Relaxed structures: amorphous SiO2/HfO2 with an oxide layer of 75% Na and 25% La

Each slab has the added oxide between SiO2 below and HfO2 above. Learned potentials melted, quenched and relaxed it. DFT then relaxed only its middle, for up to 12 steps.

A slab (Hf24La2Na6O102Si24), relaxed in r2SCAN:
158
Lattice="10.5 0 0 0 10.5 0 0 0 28" pbc="T T F"
O 4.016 4.548 5.143
O 9.2 5.596 5.215
O 5.059 8.904 5.223
O 6.581 5.103 5.349
O 1.372 5.433 5.262
O 3.246 7.139 5.322
O 7.426 7.683 5.388
O 5.934 2.507 5.506
O 7.062 10.428 5.461
O 8.515 2.015 5.61
O 2.529 9.743 5.601
Si 2.9 5.617 5.73
O 0.161 3.307 5.782
Si 5.436 4.038 5.814
Si 7.759 6.128 5.797
O 0.315 0.647 5.912
Si 0.003 4.905 5.936
Si 3.629 8.592 5.894
Si 6.535 8.962 5.89
Si 7.073 1.446 6.04
Si 9.963 1.967 6.312
Si 1.467 10.311 6.686
O 5.168 4.098 7.429
O 2.956 5.472 7.355
O 7.894 6.068 7.408
O 0.84 8.974 7.404
O 10.377 5.223 7.535
O 3.792 8.636 7.53
O 6.391 8.9 7.528
O 7.075 1.338 7.659
O 2.117 0.875 7.759
O 9.82 1.981 7.932
O 5.305 6.587 7.889
O 4.625 1.343 8.238
Si 4.356 5.309 8.154
Si 5.158 8.145 8.271
Si 9.157 5.873 8.387
Si 10.474 8.776 8.798
Si 3.146 1.357 8.907
Si 6.079 1.622 8.889
O 9.725 7.319 8.912
O 9.403 10.03 8.872
Na 0.655 3.722 9.167
Si 9.721 1.07 9.307
O 2.744 2.856 9.308
O 8.767 4.726 9.485
O 6.525 3.062 9.551
O 4.113 5.057 9.695
O 5.242 8.512 9.83
O 6.196 0.524 10.027
O 3.003 0.267 10.117
O 0.997 8.917 10.059
O 8.784 2.058 10.169
Si 7.956 3.468 10.215
O 0.54 0.98 10.255
Si 3.102 4.011 10.528
O 1.711 4.734 10.823
Si 5.995 9.61 10.771
Si 1.581 10.297 10.761
O 7.47 9.261 11.375
O 3.836 3.307 11.723
Na 0.604 6.494 11.726
O 7.85 3.8 11.767
O 5.318 9.787 12.239
O 1.731 10.059 12.331
Na 5.758 2.724 12.511
Si 6.966 9.86 12.884
Si 7.831 4.994 13.016
O 6.407 5.678 13.024
O 9.239 5.873 12.969
O 7.128 0.935 13.143
Na 2.519 4.274 13.24
O 9.754 10.126 13.25
Na 5.278 7.421 13.396
O 1.754 6.366 13.746
Si 0.774 10.103 13.717
La 9.152 1.778 13.977
O 7.024 8.842 14.057
O 8.265 4.102 14.378
Na 4.429 0.172 14.536
O 1.035 1.02 14.485
O 0.615 3.77 14.473
Si 2.325 7.55 14.708
O 3.773 8.282 14.67
O 1.174 8.799 14.654
Hf 10.016 5.39 14.819
O 3.428 2.208 15.384
Hf 1.553 2.602 15.803
O 9.954 7.045 16.062
O 9.164 1.931 16.243
La 7.752 8.509 16.227
O 2.294 7.092 16.328
O 5.818 7.222 16.443
O 6.14 2.067 16.524
O 9.739 9.827 16.528
O 5.695 9.908 16.486
O 2.573 4.276 16.581
O 6.059 4.565 16.596
O 9.378 4.614 16.563
O 2.527 9.706 16.718
Hf 4.46 3.291 16.847
Hf 4.284 8.46 16.836
Hf 0.762 8.601 16.936
Hf 7.757 3.312 16.973
O 1.07 1.722 17.535
Hf 9.49 0.703 17.991
Hf 6.065 0.65 18.054
Hf 2.421 5.75 18.072
Hf 9.578 5.919 18.129
Hf 6.026 5.993 18.057
O 7.861 7 18.075
Hf 2.583 0.522 18.219
O 4.167 1.798 18.153
O 4.111 7.031 18.271
O 0.75 7.165 18.343
O 7.829 1.904 18.415
O 7.797 9.926 18.375
O 4.265 4.533 18.526
O 0.761 4.632 18.6
O 7.765 4.556 18.589
O 4.319 9.769 18.596
O 0.738 9.888 18.606
O 2.519 0.48 20.226
O 6.022 0.479 20.224
O 9.518 0.479 20.229
O 2.52 5.728 20.214
O 6.022 5.729 20.214
O 9.52 5.728 20.213
O 2.52 3.199 20.413
O 6.018 3.2 20.414
O 9.518 3.2 20.415
O 2.52 8.454 20.418
O 6.019 8.453 20.417
O 9.52 8.453 20.419
Hf 0.77 4.314 20.695
Hf 4.269 4.313 20.697
Hf 7.768 4.315 20.696
Hf 0.77 9.567 20.711
Hf 4.27 9.566 20.708
Hf 7.769 9.567 20.709
Hf 2.519 1.73 21.808
Hf 6.019 1.728 21.807
Hf 9.518 1.732 21.809
Hf 2.519 6.975 21.8
Hf 6.019 6.976 21.8
Hf 9.519 6.974 21.8
O 0.77 0.434 22.185
O 4.274 0.432 22.182
O 7.767 0.433 22.185
O 0.769 2.876 22.225
O 4.268 2.874 22.228
O 7.767 2.876 22.226
O 0.769 5.679 22.17
O 4.271 5.679 22.171
O 7.772 5.68 22.17
O 0.769 8.12 22.229
O 4.268 8.12 22.23
O 7.767 8.12 22.229

A slab (Hf24La2Na6O102Si24), relaxed in r2SCAN:
158
Lattice="10.5 0 0 0 10.5 0 0 0 28" pbc="T T F"
O 6.726 3.791 5.011
O 4.233 2.712 5.081
O 1.91 1.123 5.47
O 9.252 4.657 5.507
Si 5.255 3.833 5.696
O 4.84 5.424 5.675
O 0.233 6.815 5.824
O 0.331 9.541 5.846
Si 3.357 1.663 5.997
Si 7.985 3.82 6.039
O 4.16 0.255 6.225
O 8.543 8.26 6.3
O 8.288 2.269 6.358
Si 10.364 5.351 6.463
Si 10.164 8.204 6.459
Si 1.011 0.326 6.572
O 1.026 4.237 6.606
O 6.202 9.382 6.699
O 4.175 7.852 6.831
Si 4.406 6.244 7.041
Si 4.647 9.438 7.078
O 10.489 1.35 7.277
O 2.946 2.609 7.278
O 5.408 3.419 7.293
O 7.623 4.59 7.429
O 3.037 5.492 7.431
Si 7.622 9.087 7.353
Si 8.918 1.454 7.596
Si 2.288 4.052 7.607
O 8.337 10.475 7.689
O 1.908 10.267 7.796
O 9.9 5.67 7.995
O 10.433 8.205 8.073
O 5.475 5.844 8.249
Si 6.268 4.406 8.282
O 4.267 9.809 8.619
O 7.386 8.302 8.738
O 8.599 2.178 8.993
Si 10.288 6.881 9.001
O 1.766 3.931 9.111
Si 2.823 10.394 9.114
O 6.617 3.784 9.734
O 1.138 6.436 9.773
O 3.004 1.336 9.926
Si 7.693 2.649 10.22
O 9.212 7.182 10.159
Si 1.622 4.988 10.319
Si 7.904 8.129 10.277
O 1.957 9.802 10.408
O 6.869 1.404 10.82
O 8.238 9.596 10.89
O 3.049 5.129 11.002
Si 1.958 0.815 11.132
O 0.571 1.657 11.154
O 0.532 4.338 11.319
O 6.875 7.38 11.26
O 8.725 3.13 11.378
Si 7.373 0.149 11.805
Si 10.322 2.978 11.788
Na 4.828 1.609 11.925
O 4.815 6.355 12.314
O 6.039 10.024 12.399
O 2.704 0.847 12.549
Si 3.637 5.231 12.517
Si 6.38 6.675 12.644
Na 4.113 8.594 12.627
O 4.452 3.798 12.745
O 8.268 0.749 13.022
O 7.36 5.529 13.209
O 10.239 2.869 13.382
O 2.572 5.49 13.637
O 1.951 9.117 13.784
O 6.265 2.474 14.002
O 6.261 7.61 13.997
Si 2.691 -0.001 14.061
Hf 8.309 2.699 14.096
Si 5.054 3.527 14.244
Na 1.353 7.077 14.532
O 4.26 10.354 14.469
Na 10.45 10.464 14.598
Na 1.652 3.217 14.664
La 6.653 9.832 14.803
O 5.543 4.868 15.008
O 1.98 0.951 15.135
O 3.83 3.188 15.254
O 8.602 4.407 15.309
Hf 7.272 6.088 15.274
O 8.456 7.728 15.446
O 8.674 1.498 15.517
La 3.962 1.19 16.669
O 5.76 6.395 16.807
O 0.292 2.811 16.927
O 5.733 2.857 16.939
Hf 4.474 4.577 16.907
O 0.21 6.462 16.885
Na 4.133 7.946 16.944
O 5.436 9.823 16.851
O 10.481 9.847 17.041
O 8.021 9.889 16.973
Hf 9.626 4.543 17.137
Hf 9.192 8.129 17.283
Hf 9.197 1.114 17.438
O 3.004 5.875 17.354
O 8.2 5.983 17.478
O 3.141 3.325 17.87
O 8.42 3.195 17.962
O 2.422 8.319 18.221
O 2.388 0.871 18.325
Hf 1.49 6.528 18.446
Hf 6.528 9.83 18.521
Hf 1.456 2.7 18.58
Hf 6.56 6.536 18.643
Hf 1.246 9.799 18.626
Hf 6.59 2.674 18.665
O 7.809 8.156 18.744
O 7.769 0.979 18.826
O 0.377 4.626 18.921
O 5.568 4.635 18.928
O 5.289 1.073 19.065
O 10.489 1.129 19.09
O 10.495 8.043 19.062
O 5.314 8.079 19.089
O 1.248 2.846 20.722
O 6.498 2.849 20.721
O 1.246 6.337 20.723
O 6.497 6.339 20.723
O 1.244 9.838 20.72
O 6.494 9.842 20.718
O 3.971 2.839 20.922
O 9.219 2.841 20.916
O 3.968 6.337 20.923
O 9.218 6.34 20.919
O 3.966 9.835 20.916
O 9.217 9.841 20.91
Hf 5.08 1.087 21.203
Hf 10.332 1.091 21.202
Hf 5.085 4.589 21.21
Hf 10.335 4.59 21.206
Hf 5.08 8.087 21.206
Hf 10.331 8.089 21.202
Hf 2.496 2.837 22.309
Hf 7.746 2.839 22.306
Hf 2.495 6.334 22.311
Hf 7.746 6.339 22.308
Hf 2.493 9.833 22.307
Hf 7.745 9.839 22.302
O 1.198 1.091 22.676
O 3.638 1.081 22.729
O 6.449 1.093 22.675
O 8.89 1.087 22.727
O 1.201 4.589 22.684
O 3.644 4.585 22.735
O 6.452 4.592 22.685
O 8.894 4.588 22.729
O 1.198 8.086 22.678
O 3.639 8.087 22.733
O 6.45 8.094 22.677
O 8.891 8.093 22.728

A slab (Hf24La2Na6O102Si24), relaxed in r2SCAN:
158
Lattice="10.5 0 0 0 10.5 0 0 0 29" pbc="T T F"
O 2.177 1.953 5.349
O 4.917 3.121 5.612
O 10.025 1.533 5.768
O 7.594 2.522 5.864
O 1.139 9.95 5.869
O 7.888 10.375 5.997
Si 1.027 1.058 6.128
Si 3.613 2.255 6.122
O 4.228 0.771 6.296
Si 8.544 1.323 6.412
Si 6.32 3.353 6.449
O 7.317 7.693 6.394
O 6.665 4.953 6.456
O 0.892 7.412 6.608
O 9.104 5.886 6.729
O 3.289 8.769 6.747
Si 1.653 8.799 6.917
O 0.946 4.78 6.95
Si 7.544 6.204 7.036
Si 7.343 9.203 6.997
Si 0.102 6.146 7.258
Si 4.272 9.977 7.266
O 3.107 3.1 7.423
O 5.803 9.532 7.388
O 1.308 1.248 7.733
O 6.145 2.661 7.927
Si 2.081 4.221 7.958
O 8.712 1.345 8.057
O 3.034 5.487 8.313
O 8.376 9.32 8.277
O 1.35 9.315 8.458
O 7.179 6.339 8.615
O 3.615 0.023 8.651
Si 2.012 0.276 8.845
O 10.498 6.438 8.838
Si 8.544 0.18 9.181
O 1.533 3.604 9.364
O 5.164 4.457 9.38
Si 5.744 2.964 9.499
Si 3.975 5.481 9.611
O 7.018 0.446 9.822
O 4.706 6.912 9.758
Si 6.362 6.928 9.862
O 4.515 2.089 10.133
O 9.697 0.236 10.227
O 6.616 8.45 10.243
O 2.203 0.672 10.422
Si 0.292 6.711 10.44
O 6.875 3.06 10.672
O 1.513 7.627 10.815
Si 1.673 4.215 10.858
O 3.131 5.002 10.948
Si 6.381 9.901 10.869
Si 3.77 0.938 10.978
O 0.465 5.206 11.094
O 6.766 5.995 11.088
O 4.761 10.14 11.102
O 9.418 7.165 11.236
Na 0.525 9.551 11.447
Na 9.906 1.986 11.527
Na 3.575 8.024 11.678
O 1.562 3.088 11.994
Si 7.111 3.195 12.288
O 7.193 9.961 12.252
O 3.429 1.38 12.517
Si 6.395 6.107 12.646
O 8.635 3.428 12.67
Si 9.264 7.357 12.842
O 6.501 1.856 13.027
O 6.275 4.47 13.017
Si 1.972 1.927 13.089
O 5.099 6.867 13.09
O 0.784 0.866 13.172
O 9.491 8.9 13.15
O 7.79 6.708 13.329
Na 3.626 5.089 13.351
Si 7.005 0.342 13.602
O 10.272 6.471 13.81
O 1.647 8.914 14.327
O 5.769 10.317 14.44
O 8.402 0.574 14.466
O 2.312 2.611 14.504
Hf 10.403 9.977 14.593
La 8.69 4.703 14.695
O 2.617 5.963 15.068
Hf 1.076 7.291 15.21
Na 4.968 8.273 15.167
La 4.94 1.956 15.274
O 7.27 3.226 15.585
O 10.103 8.542 15.907
O 10.013 3.266 15.999
O 0.102 0.816 16.236
Hf 8.437 1.718 16.325
O 3.153 0.891 16.509
Hf 1.66 2.249 16.468
O 4.01 3.645 16.546
O 6.547 1.114 16.702
Hf 3.139 5.367 16.933
O 4.819 6.523 17.032
O 8.784 5.648 17.129
O 1.495 6.779 17.166
O 1.486 4.031 17.444
Na 6.332 4.206 17.548
O 8.534 0.009 17.642
O 4.971 9.31 17.619
Hf 10 4.18 17.875
O 1.631 9.402 17.887
O 8.665 2.641 18.219
Hf 10.421 10.355 18.249
Hf 3.371 10.412 18.297
Hf 6.579 10.413 18.275
O 1.379 1.506 18.427
O 4.977 1.21 18.741
Hf 8.523 7.025 18.739
O 7.011 8.384 18.725
Hf 5.076 7.412 18.763
Hf 1.569 7.593 18.947
O 10.07 8.431 18.983
O 10.288 5.81 19.142
O 3.224 5.883 19.051
O 6.776 5.854 19.118
O 3.383 8.478 19.327
O 10.309 3.337 19.925
O 3.276 3.242 20.017
O 6.732 3.238 20.018
O 3.07 0.681 20.241
O 7.016 0.677 20.18
O 10.155 0.714 20.162
Hf 1.558 2.267 20.416
Hf 8.497 2.313 20.42
Hf 4.994 2.286 20.461
O 1.504 6.715 20.837
O 5.006 6.714 20.831
O 8.519 6.711 20.836
Hf 3.276 5.18 21.034
Hf 6.781 5.178 21.033
Hf 10.276 5.177 21.035
O 1.525 4.192 21.532
O 5.026 4.194 21.531
O 8.525 4.188 21.541
O 1.509 9.285 21.514
O 5.015 9.287 21.502
O 8.509 9.281 21.516
Hf 3.256 10.386 22.051
Hf 6.758 10.386 22.062
Hf 10.255 10.384 22.061
O 1.515 1.222 22.216
O 5.013 1.222 22.218
O 8.516 1.218 22.234
Hf 1.512 7.617 22.642
Hf 5.013 7.622 22.637
Hf 8.515 7.614 22.644
O 3.265 6.367 22.774
O 6.766 6.369 22.772
O 10.266 6.363 22.781
O 3.268 8.808 23.354
O 6.755 8.807 23.362
O 10.261 8.804 23.362

A slab (Hf24La2Na6O102Si24), relaxed in r2SCAN:
158
Lattice="10.5 0 0 0 10.5 0 0 0 28" pbc="T T F"
O 7.251 0.693 5.088
O 0.292 7.362 5.119
O 4.544 0.043 5.172
O 1.915 9.595 5.244
O 9.718 9.804 5.204
O 3.735 7.748 5.313
O 0.119 4.393 5.537
O 5.562 2.706 5.562
Si 5.759 1.071 5.725
Si 0.486 8.895 5.689
Si 3.477 9.357 5.694
Si 8.717 0.44 5.82
O 9.642 1.796 5.819
O 4.323 5.068 5.819
Si 0.344 5.976 6.016
Si 3.5 6.407 6.275
Si 5.507 4.121 6.434
Si 10.071 3.192 6.531
O 1.92 6.02 6.493
O 6.832 5.11 6.566
O 9.479 6.137 6.945
O 5.866 0.78 7.322
O 8.721 3.647 7.296
O 0.529 8.757 7.323
O 3.595 9.379 7.323
O 8.28 10.356 7.292
Si 8.234 5.179 7.433
O 0.654 3.058 7.747
O 4.152 6.838 7.702
O 6.113 8.684 7.708
O 5.189 3.599 7.942
Si 6.819 10.139 7.975
Si 4.563 8.34 8.127
O 0.574 0.648 8.319
Na 3.041 0.801 8.664
Si 0.458 9.596 8.695
O 7.872 5.799 8.873
Si 0.211 2.09 9.033
O 9.2 1.96 9.54
Si 5.236 3.046 9.493
O 7 10.428 9.487
Na 3.018 5.985 9.615
O 9.741 9.165 9.627
O 1.817 9.376 9.625
O 4.423 8.3 9.727
O 4.557 1.669 9.828
O 6.822 3.049 9.882
O 1.242 2.474 10.21
O 4.378 4.23 10.271
Si 7.756 6.596 10.306
O 7.064 8.059 10.293
Si 8.016 2.307 10.674
O 9.306 6.892 10.839
Si 7.205 9.872 10.986
Si 9.645 8.45 11.128
O 6.969 5.588 11.277
Si 1.908 9.469 11.291
Si 4.748 8.401 11.363
O 7.467 1.019 11.507
O 8.765 3.358 11.634
O 1.888 0.509 11.736
O 2.52 5.389 11.691
Si 1.611 2.106 11.777
Si 3.668 4.324 11.767
O 0.625 8.611 11.773
O 3.268 8.859 11.838
O 5.752 9.64 11.757
O 8.507 9.33 11.853
Na 4.835 1.24 12.07
O 3.021 2.829 12.176
O 5.126 7.099 12.191
Si 6.063 5.799 12.624
Na 0.786 6.432 12.638
O 0.413 2.391 12.801
O 4.958 4.573 12.761
Si 9.498 3.291 13.092
O 10.037 4.707 13.608
O 9.533 7.37 13.823
O 6.983 6.011 13.895
O 8.596 2.594 14.19
La 7.573 8.96 14.396
O 9.687 9.82 14.42
O 2.077 7.561 14.484
Na 1.778 5.098 14.789
Hf 8.895 5.875 14.988
Hf 0.388 8.328 15.287
O 5.189 8.961 15.272
La 10.078 1.171 15.507
O 1.561 10.011 15.594
Na 6.775 2.281 15.716
O 0.129 6.219 15.946
O 8.307 7.598 16.055
Hf 3.438 7.783 16.058
O 7.435 0.084 16.176
O 2.902 5.755 16.522
O 4.854 1.215 16.596
O 8.131 5.167 16.835
O 1.351 1.635 16.892
O 5.072 6.942 16.924
Hf 5.572 9.854 17.002
O 1.477 8.035 17.154
O 9.984 9.853 17.293
O 8.311 2.313 17.438
O 3.619 9.335 17.427
Hf 1.679 10.147 17.587
O 0.319 4.206 17.804
Hf 1.109 6.074 17.805
O 5.846 3.71 17.885
Hf 4.446 5.422 18.044
Hf 7.986 7.187 17.994
Hf 8.364 0.306 18.175
O 3.207 3.59 18.241
O 7.146 8.982 18.165
Hf 4.619 2.091 18.305
Hf 7.797 3.985 18.325
Hf 1.303 2.708 18.526
O 9.799 6.634 18.729
O 6.354 0.988 18.789
O 2.853 1.065 18.828
O 6.581 6.002 18.826
O 10.116 1.31 18.91
O 2.88 6.311 18.897
O 1.204 4.861 20.445
O 4.704 4.859 20.443
O 8.201 4.862 20.446
O 1.205 10.112 20.442
O 4.702 10.108 20.444
O 8.201 10.111 20.441
O 1.204 2.138 20.638
O 4.703 2.135 20.638
O 8.202 2.137 20.637
O 1.202 7.386 20.636
O 4.703 7.384 20.638
O 8.202 7.386 20.637
Hf 2.952 1.021 20.929
Hf 6.452 1.021 20.928
Hf 9.953 1.024 20.925
Hf 2.951 6.27 20.926
Hf 6.452 6.27 20.929
Hf 9.952 6.272 20.929
Hf 1.204 3.607 22.029
Hf 4.704 3.606 22.027
Hf 8.203 3.606 22.029
Hf 1.204 8.857 22.025
Hf 4.703 8.854 22.027
Hf 8.203 8.857 22.025
O 2.953 4.898 22.4
O 6.45 4.897 22.401
O 9.952 4.9 22.402
O 2.952 10.147 22.401
O 6.453 10.148 22.4
O 9.952 10.15 22.395
O 2.953 2.457 22.456
O 6.453 2.456 22.454
O 9.953 2.458 22.453
O 2.952 7.706 22.451
O 6.453 7.706 22.454
O 9.953 7.709 22.453

A slab (Hf24La2Na6O102Si24), relaxed in r2SCAN:
158
Lattice="10.5 0 0 0 10.5 0 0 0 29" pbc="T T F"
O 6.674 5.241 5.478
O 9.338 4.465 5.619
O 5.724 2.921 5.722
O 8.583 6.984 5.707
O 5.652 0.36 5.851
O 3.814 4.537 5.933
O 0.122 8.522 5.95
O 7.84 9.416 5.946
O 0.932 2.723 5.995
Si 8.158 5.497 6.107
O 5.369 8.294 6.098
O 1.144 0.239 6.192
Si 5.435 4.437 6.177
O 3.397 1.702 6.285
O 3.029 6.829 6.314
Si 9.041 8.372 6.364
Si 5.002 1.686 6.468
Si 6.322 9.556 6.512
Si 0.051 3.935 6.572
Si 1.845 1.586 6.695
O 1.177 5.092 6.795
O 2.973 9.179 6.839
Si 1.333 9.261 6.796
Si 2.759 5.348 6.896
Si 4.019 7.942 6.93
O 5.596 4.886 7.739
O 8.157 5.403 7.735
O 5.412 1.902 8.013
O 9.838 3.473 7.967
O 8.956 8.503 7.986
O 6.14 9.698 8.13
O 1.737 1.59 8.315
O 4.577 7.365 8.366
O 0.969 8.95 8.353
O 3.217 5.222 8.478
Si 8.679 4.283 8.785
Si 4.744 5.787 8.792
O 9.903 0.354 9.048
Si 9.995 9.21 8.998
O 7.448 3.324 9.243
Si 6.205 2.269 9.374
Si 0.712 1.256 9.556
Si 6.329 9.794 9.777
O 6.756 0.874 10.023
O 9.359 5.121 9.955
Na 1.369 4.435 10.111
O 5.077 2.902 10.347
O 5.325 5.798 10.274
O 7.466 8.794 10.315
O 0.226 2.478 10.436
O 9.998 8.467 10.415
O 1.632 0.272 10.477
O 5.042 9.479 10.74
Si 8.655 8.439 11.405
Si 9.495 5.481 11.558
Si 4.282 3.054 11.745
O 3.553 4.594 11.683
Si 4.588 5.92 11.717
O 0.557 5.87 11.771
O 3.135 1.962 11.908
O 8.577 6.856 11.858
O 3.871 7.374 11.888
Na 1.256 8.205 11.898
Si 2.127 0.659 11.986
Si 4.363 8.987 12.164
O 2.975 9.802 12.336
La 9.249 1.777 12.385
O 8.971 4.234 12.405
O 8.861 9.545 12.497
O 0.892 0.871 12.95
O 5.366 3.058 12.952
O 5.537 5.637 12.965
O 5.178 9.146 13.526
La 1.701 5.584 13.85
Si 5.36 4.338 14.009
Na 8.157 5.845 14.055
O 8.797 1.203 14.411
O 1.542 7.898 14.351
Na 10.235 9.763 14.358
O 3.87 4.314 14.64
O 10.215 5.41 14.888
O 6.531 4.483 15.056
O 6.577 7.309 15.112
O 1.325 3.555 15.544
Hf 5.64 8.942 15.529
Si 10.393 4.231 15.95
O 2.386 6.001 16.143
O 9.091 3.287 16.153
O 6.763 10.386 16.159
Hf 8.185 1.359 16.253
Hf 1.951 7.87 16.273
O 3.817 8.793 16.547
Hf 3.076 4.022 16.559
Hf 6.49 5.983 16.591
O 8.326 5.711 16.949
O 3.464 2.121 17.186
O 4.873 4.843 17.172
O 0.215 8.314 17.157
O 9.679 0.827 17.376
O 0.07 4.596 17.566
O 5.942 7.771 17.618
O 7.277 2.465 17.751
Hf 8.428 4.013 18.099
O 2.361 7.739 18.533
O 2.763 4.689 18.551
Hf 4.27 8.273 18.629
O 6.848 5.059 18.831
O 1.658 10.439 18.821
Hf 3.187 1.337 18.925
Hf 0.044 1.081 19.108
Hf 0.52 8.289 19.086
Na 6.442 1.03 19.243
Hf 4.916 4.678 19.172
O 1.583 2.52 19.287
Hf 0.966 4.514 19.308
Na 7.6 7.298 19.301
O 4.403 10.094 19.474
O 9.644 3.095 19.607
O 10.222 6.444 19.64
O 4.491 2.771 19.727
O 4.512 6.551 19.726
O 9.725 9.818 19.74
O 5.817 4.671 21.346
O 0.575 1.176 21.355
O 5.823 1.168 21.351
O 0.569 4.685 21.352
O 0.577 8.19 21.363
O 5.825 8.166 21.354
O 3.294 1.174 21.547
O 3.288 4.674 21.539
O 8.54 4.68 21.546
O 8.544 1.175 21.551
O 3.295 8.177 21.55
O 8.546 8.179 21.558
Hf 4.404 2.925 21.828
Hf 9.654 2.929 21.832
Hf 4.408 6.423 21.829
Hf 9.659 6.429 21.842
Hf 4.41 9.925 21.834
Hf 9.662 9.929 21.846
Hf 1.821 1.178 22.94
Hf 7.07 1.172 22.939
Hf 1.82 4.678 22.935
Hf 7.066 4.673 22.934
Hf 1.826 8.179 22.945
Hf 7.071 8.172 22.942
O 0.52 2.936 23.306
O 5.769 2.924 23.304
O 0.527 6.433 23.315
O 5.773 6.417 23.307
O 0.526 9.937 23.326
O 5.774 9.921 23.312
O 2.964 2.928 23.357
O 8.211 2.925 23.357
O 2.97 6.423 23.357
O 8.216 6.422 23.366
O 2.969 9.929 23.363
O 8.216 9.925 23.368

A slab (Hf24La2Na6O102Si24), relaxed in r2SCAN:
158
Lattice="10.5 0 0 0 10.5 0 0 0 28" pbc="T T F"
O 9.456 5.36 5.096
O 6.75 5.894 5.118
O 4.896 7.964 5.092
O 4.37 0.25 5.393
O 0.571 7.324 5.393
O 1.628 4.806 5.479
O 2.514 9.02 5.494
O 4.18 5.397 5.55
Si 5.356 6.507 5.711
O 3.513 2.834 5.838
Si 0.357 5.767 5.832
Si 4.083 9.208 5.817
O 0.042 10.028 5.847
O 6.089 2.103 5.859
Si 8.049 5.33 5.923
Si 1.043 8.726 6.053
Si 4.574 1.642 6.211
Si 3.06 4.377 6.151
O 7.927 3.803 6.432
O 8.487 1.21 6.628
Si 7.349 2.369 6.84
Si 9.803 0.37 7.051
O 8.207 6.273 7.244
O 5.62 6.753 7.294
O 4.476 9.098 7.397
O 0.142 5.611 7.453
O 1.114 8.47 7.645
O 4.504 1.344 7.815
O 0.369 1.413 7.755
O 2.906 4.525 7.775
Si 4.758 7.742 8.231
O 9.441 9.755 8.179
O 6.78 2.412 8.376
Si 9.351 6.058 8.358
O 3.315 7.041 8.398
Si 0.017 8.71 8.803
Si 5.702 1.309 8.921
Si 2.845 5.611 8.976
O 9.675 7.402 9.157
Si 0.456 1.835 9.341
O 6.464 10.398 9.275
O 10.29 3.297 9.439
O 8.633 5.154 9.509
O 5.511 7.982 9.632
O 1.417 5.778 9.761
O 1.947 1.857 10.008
O 3.915 5.205 10.117
O 0.909 9.196 10.065
O 5.023 1.803 10.285
O 10 0.983 10.368
Si 6.328 9.197 10.426
Si 9.303 4.04 10.477
Na 6.575 6.133 11.006
O 8.132 3.194 11.177
Si 0.91 5.918 11.312
O 7.466 8.529 11.284
O 5.255 9.864 11.495
Si 2.381 2.049 11.59
O 10.255 4.795 11.577
Si 5.021 0.959 11.672
Si 3.619 4.979 11.713
O 0.295 7.342 11.733
Si 1.018 8.82 11.652
O 3.072 3.459 11.819
Si 10.148 0.882 11.979
O 3.484 1.015 12.174
O 2.239 5.742 12.215
O 0.978 1.756 12.404
O 10.413 9.834 12.408
O 6.253 1.579 12.503
O 4.89 5.485 12.499
O 2.36 8.871 12.457
Si 7.639 2.482 12.616
O 8.838 1.328 12.8
O 7.416 3.543 13.719
La 4.642 7.796 13.746
La 8.459 8.726 13.992
Na 2.177 0.483 14.248
Na 1.355 7.615 14.16
Na 5.146 3.792 14.253
O 6.742 7.378 14.524
O 9.837 7.222 14.611
O 3.172 2.497 14.678
Na 2.079 4.589 14.742
Na 8.546 5.132 14.667
O 3.176 6.75 14.75
O 4.795 8.578 16.169
O 1.417 8.55 16.319
O 8.387 8.649 16.327
O 1.357 0.819 16.415
O 1.202 3.349 16.426
O 5.136 3.353 16.436
O 8.422 0.836 16.453
O 4.998 0.854 16.472
O 8.458 3.346 16.473
O 1.33 6.032 16.519
Hf 3.235 2.167 16.576
O 4.963 6.077 16.572
O 8.358 6.113 16.594
Hf 6.618 7.335 16.722
Hf 10.147 7.337 16.745
Hf 3.129 7.274 16.773
Hf 6.719 2.138 16.922
Hf 10.149 2.147 16.94
Hf 1.437 9.949 17.931
Hf 4.847 9.964 17.928
O 3.169 3.608 18.039
Hf 1.376 4.675 18.024
Hf 4.95 4.691 18.021
Hf 8.395 9.952 17.971
Hf 8.409 4.72 18.067
O 6.597 8.83 18.099
O 10.145 8.829 18.149
O 3.165 8.799 18.169
O 3.151 0.811 18.387
O 6.708 3.535 18.373
O 10.135 3.53 18.404
O 10.139 6.08 18.449
O 6.694 0.831 18.468
O 10.151 0.82 18.463
O 3.136 6.068 18.451
O 6.665 6.089 18.466
O 1.403 4.925 20.127
O 4.91 4.925 20.129
O 8.404 4.922 20.13
O 1.403 10.174 20.126
O 4.913 10.174 20.128
O 8.404 10.172 20.131
O 1.402 2.198 20.319
O 4.905 2.199 20.321
O 8.402 2.197 20.327
O 1.405 7.449 20.318
O 4.907 7.449 20.322
O 8.405 7.448 20.324
Hf 3.155 1.085 20.61
Hf 6.654 1.082 20.616
Hf 10.152 1.083 20.613
Hf 3.155 6.335 20.61
Hf 6.656 6.332 20.614
Hf 10.154 6.334 20.612
Hf 1.404 3.669 21.708
Hf 4.905 3.669 21.711
Hf 8.403 3.668 21.714
Hf 1.406 8.919 21.709
Hf 4.908 8.919 21.711
Hf 8.406 8.918 21.713
O 3.152 2.521 22.134
O 6.651 2.518 22.141
O 10.155 2.52 22.138
O 3.153 4.961 22.08
O 6.654 4.959 22.087
O 10.153 4.961 22.085
O 3.155 7.771 22.136
O 6.656 7.768 22.14
O 10.158 7.77 22.136
O 3.156 10.211 22.079
O 6.655 10.209 22.089
O 10.155 10.211 22.086
